Relaxed crystal structures

Y2NiRh4B4 (Fmmm), relaxed in r2SCAN:
{"group": "Fmmm", "cell": {"a": 5.415, "b": 9.361, "c": 11.251}, "sites": [["Y", "8i", 0, 0, 0.3585], ["Ni", "4a", 0, 0, 0], ["Rh", "8e", 0.25, 0.25, 0], ["Rh", "8f", 0.25, 0.25, 0.25], ["B", "16m", 0, 0.1479, 0.132]]}

YFe2B2 (I4/mmm), relaxed in PBEsol:
{"group": "I4/mmm", "cell": {"a": 3.568, "c": 9.308}, "sites": [["Y", "2a", 0, 0, 0], ["Fe", "4d", 0, 0.5, 0.25], ["B", "4e", 0, 0, 0.3426]]}

YFeCoB2 (I-4m2), relaxed in r2SCAN:
{"group": "I-4m2", "cell": {"a": 3.597, "c": 9.277}, "sites": [["Y", "2a", 0, 0, 0], ["Fe", "2c", 0, 0.5, 0.25], ["Co", "2d", 0, 0.5, 0.75], ["B", "4e", 0, 0, 0.3363]]}

YMnFeB2 (I-4m2), relaxed in r2SCAN:
{"group": "I-4m2", "cell": {"a": 3.517, "c": 9.968}, "sites": [["Y", "2a", 0, 0, 0], ["Fe", "2c", 0, 0.5, 0.25], ["Mn", "2d", 0, 0.5, 0.75], ["B", "4e", 0, 0, 0.3631]]}

YThFe4B4 (P4/mmm), relaxed in r2SCAN:
{"group": "P4/mmm", "cell": {"a": 3.488, "c": 10.269}, "sites": [["Y", "1a", 0, 0, 0], ["Th", "1d", 0.5, 0.5, 0.5], ["Fe", "4i", 0, 0.5, 0.2411], ["B", "2g", 0, 0, 0.3477], ["B", "2h", 0.5, 0.5, 0.1304]]}

YThFe4B4 (P4/mmm), no spin, relaxed in r2SCAN:
{"group": "P4/mmm", "cell": {"a": 3.664, "c": 9.381}, "sites": [["Y", "1a", 0, 0, 0], ["Th", "1d", 0.5, 0.5, 0.5], ["Fe", "4i", 0, 0.5, 0.2466], ["B", "2g", 0, 0, 0.3269], ["B", "2h", 0.5, 0.5, 0.1654]]}

Y3Fe4B4H2 (I4/mmm), relaxed in r2SCAN:
{"group": "I4/mmm", "cell": {"a": 3.487, "c": 25.397}, "sites": [["Y", "2a", 0, 0, 0], ["Y", "4e", 0, 0, 0.3041], ["Fe", "8g", 0, 0.5, 0.0972], ["B", "4e", 0, 0, 0.4468], ["B", "4e", 0, 0, 0.1415], ["H", "4d", 0, 0.5, 0.25]]}

YFeB (P4/nmm), relaxed in r2SCAN:
{"group": "P4/nmm", "origin": 1, "cell": {"a": 3.44, "c": 8.063}, "sites": [["Y", "2c", 0, 0.5, 0.6937], ["Fe", "2a", 0, 0, 0], ["B", "2c", 0, 0.5, 0.1473]]}

YThFe2B2 (P4mm), relaxed in r2SCAN:
{"group": "P4mm", "cell": {"a": 3.432, "c": 8.472}, "sites": [["Y", "1a", 0, 0, 0.697], ["Th", "1b", 0.5, 0.5, 0.2961], ["Fe", "2c", 0.5, 0, -0.0109], ["B", "1a", 0, 0, 0.1363], ["B", "1b", 0.5, 0.5, 0.8455]]}

NdYFe2B2 (P4mm), relaxed in r2SCAN:
{"group": "P4mm", "cell": {"a": 3.455, "c": 8.369}, "sites": [["Y", "1a", 0, 0, 0.706], ["Nd", "1b", 0.5, 0.5, 0.3118], ["Fe", "2c", 0.5, 0, -0.0011], ["B", "1a", 0, 0, 0.1388], ["B", "1b", 0.5, 0.5, 0.8578]]}

Y4Fe3CoB4 (P-42m), relaxed in r2SCAN:
{"group": "P-42m", "cell": {"a": 4.889, "c": 7.954}, "sites": [["Y", "4n", 0.2499, 0.2499, 0.6946], ["Co", "1a", 0, 0, 0], ["Fe", "1d", 0.5, 0.5, 0], ["Fe", "2e", 0.5, 0, 0], ["B", "4n", 0.2471, 0.2471, 0.1421]]}

Y5Fe4CoB5 (P4/n), relaxed in r2SCAN:
{"group": "P4/n", "origin": 1, "cell": {"a": 7.743, "c": 7.941}, "sites": [["Y", "2c", 0, 0.5, 0.3072], ["Y", "8g", 0.0999, 0.1993, 0.6947], ["Co", "2a", 0, 0, 0], ["Fe", "8g", 0.3022, 0.1001, 0.0008], ["B", "2c", 0, 0.5, 0.851], ["B", "8g", 0.0979, 0.1965, 0.1391]]}

Y4Fe3CoB4 (P-4m2), relaxed in r2SCAN:
{"group": "P-4m2", "cell": {"a": 3.477, "c": 15.759}, "sites": [["Y", "2g", 0, 0.5, 0.844], ["Y", "2g", 0, 0.5, 0.3514], ["Fe", "1a", 0, 0, 0], ["Fe", "1b", 0.5, 0.5, 0], ["Fe", "1c", 0.5, 0.5, 0.5], ["Co", "1d", 0, 0, 0.5], ["B", "2g", 0, 0.5, 0.075], ["B", "2g", 0, 0.5, 0.5633]]}

Y4Fe3CoB4 (Pmm2), relaxed in r2SCAN:
{"group": "Pmm2", "cell": {"a": 7.177, "b": 4.067, "c": 6.263}, "sites": [["Y", "1b", 0, 0.5, 0.0041], ["Y", "1d", 0.5, 0.5, 0], ["Y", "2f", 0.2518, 0.5, 0.5002], ["Co", "1a", 0, 0, 0.3125], ["Fe", "1a", 0, 0, 0.6843], ["Fe", "1c", 0.5, 0, 0.3122], ["Fe", "1c", 0.5, 0, 0.6894], ["B", "2e", 0.2462, 0, 0.1437], ["B", "2e", 0.2498, 0, 0.8655]]}

Y4Fe3CoB4 (P-42m), relaxed in PBEsol:
{"group": "P-42m", "cell": {"a": 5.028, "c": 7.428}, "sites": [["Y", "4n", 0.2494, 0.2494, 0.703], ["Co", "1a", 0, 0, 0], ["Fe", "1d", 0.5, 0.5, 0], ["Fe", "2e", 0.5, 0, 0], ["B", "4n", 0.2515, 0.2515, 0.1226]]}
